Relaxed structures: F-43m GaP(110) on F-43m BeS(110)

3 cells of GaP(110) on 4 of BeS(110), with [1-1-2] along [1-10]; the film is strained by +3.4% and +3.4% in the plane and −1.5% along its normal. The learned potential PET-MAD placed the film on the substrate, for up to three pairs of terminations. DFT then relaxed up to 6 Å on each side of the interface, with the rest of the substrate held and the rest of the film rigid, and the same atoms of each slab alone.

The strained slab of F-43m GaP(110) alone (30 Ga and 30 P atoms), relaxed in r2SCAN+rVV10:
60
Lattice="6.8798 0 0 0 9.7294 0 0 0 30.72" pbc="T T F"
P 5.633 3.239 6.692
P 3.34 6.482 6.693
P 1.049 9.726 6.692
Ga 0.816 2.266 7.268
Ga 5.401 5.509 7.268
Ga 3.11 8.752 7.268
P 4.598 0.073 8.737
Ga 4.564 2.483 8.679
P 2.302 3.316 8.737
Ga 2.27 5.726 8.679
P 0.008 6.56 8.736
Ga 6.859 8.97 8.678
P 1.132 0.058 10.622
P 5.717 3.304 10.622
P 3.424 6.547 10.621
Ga 3.411 8.969 10.65
Ga 1.116 2.483 10.651
Ga 5.703 5.726 10.65
P 4.589 0.076 12.524
Ga 4.564 2.491 12.524
P 2.295 3.319 12.524
Ga 2.27 5.735 12.524
P 0.002 6.562 12.524
Ga 6.857 8.978 12.524
P 1.149 0.076 14.416
Ga 1.124 2.491 14.416
P 5.735 3.319 14.416
Ga 5.71 5.735 14.416
P 3.442 6.562 14.416
Ga 3.417 8.978 14.416
P 4.589 0.076 16.309
Ga 4.564 2.491 16.309
P 2.295 3.319 16.309
Ga 2.27 5.735 16.309
P 0.002 6.562 16.309
Ga 6.857 8.978 16.309
P 1.149 0.076 18.202
Ga 1.124 2.491 18.202
P 5.735 3.319 18.202
Ga 5.71 5.735 18.202
P 3.442 6.562 18.202
Ga 3.417 8.978 18.202
P 4.571 0.064 20.101
Ga 4.555 2.484 20.074
P 2.278 3.307 20.101
Ga 2.262 5.727 20.074
P 6.864 6.55 20.101
Ga 6.848 8.97 20.074
P 1.155 0.081 21.984
Ga 1.121 2.489 22.042
P 5.741 3.324 21.984
Ga 5.708 5.733 22.042
P 3.448 6.568 21.984
Ga 3.415 8.976 22.042
Ga 4.249 2.275 23.449
Ga 1.955 5.518 23.449
Ga 6.542 8.761 23.449
P 4.481 0.005 24.028
P 2.188 3.248 24.028
P 6.774 6.491 24.028
